Relaxed structures from a DFT study of perovskite BaTiO3; (001) film at +1% biaxial strain

They can include metastable forms, forms that only their symmetry keeps from distorting, and reference structures, such as a clean host or a free molecule. Many lattices were held, and may come from another functional. Learned potentials proposed many of the starting structures, and made any amorphous part.

A crystal, started in the perovskite structure (BaTiO3), loosely relaxed in PBEsol while clamped as a (001) film:
{"group": "Pmc2_1", "cell": {"a": 3.935, "b": 4.03, "c": 8.06}, "sites": [["Ba", "2a", 0, 0.4966, 0.0079], ["O", "2a", 0, 0.011, 0.7484], ["O", "2b", 0.5, 0.0001, 0.4948], ["O", "2b", 0.5, 0.4831, 0.2505], ["Ti", "2b", 0.5, 0.0199, 0.265]]}

A crystal, started in the perovskite structure (BaTiO3), relaxed in PBEsol while clamped as a (001) film:
{"group": "Amm2", "cell": {"a": 3.937, "b": 5.699, "c": 5.699}, "sites": [["Ba", "2a", 0, 0, 0.9917], ["O", "2a", 0, 0, 0.5099], ["O", "4e", 0.5, 0.2442, 0.2614], ["Ti", "2b", 0.5, 0, 0.4777]]}

A crystal, started in the perovskite structure (BaTiO3), relaxed in r2SCAN+rVV10 while clamped as a (001) film:
{"group": "Amm2", "cell": {"a": 3.949, "b": 5.722, "c": 5.722}, "sites": [["Ba", "2a", 0, 0, 0.9921], ["O", "2a", 0, 0, 0.5094], ["O", "4e", 0.5, 0.2432, 0.2619], ["Ti", "2b", 0.5, 0, 0.4769]]}

A crystal, started in the perovskite structure (BaTiO3), relaxed in LDA while clamped as a (001) film:
{"group": "Amm2", "cell": {"a": 3.907, "b": 5.639, "c": 5.639}, "sites": [["Ba", "2a", 0, 0, 0.9932], ["O", "2a", 0, 0, 0.5086], ["O", "4e", 0.5, 0.2456, 0.2595], ["Ti", "2b", 0.5, 0, 0.4812]]}
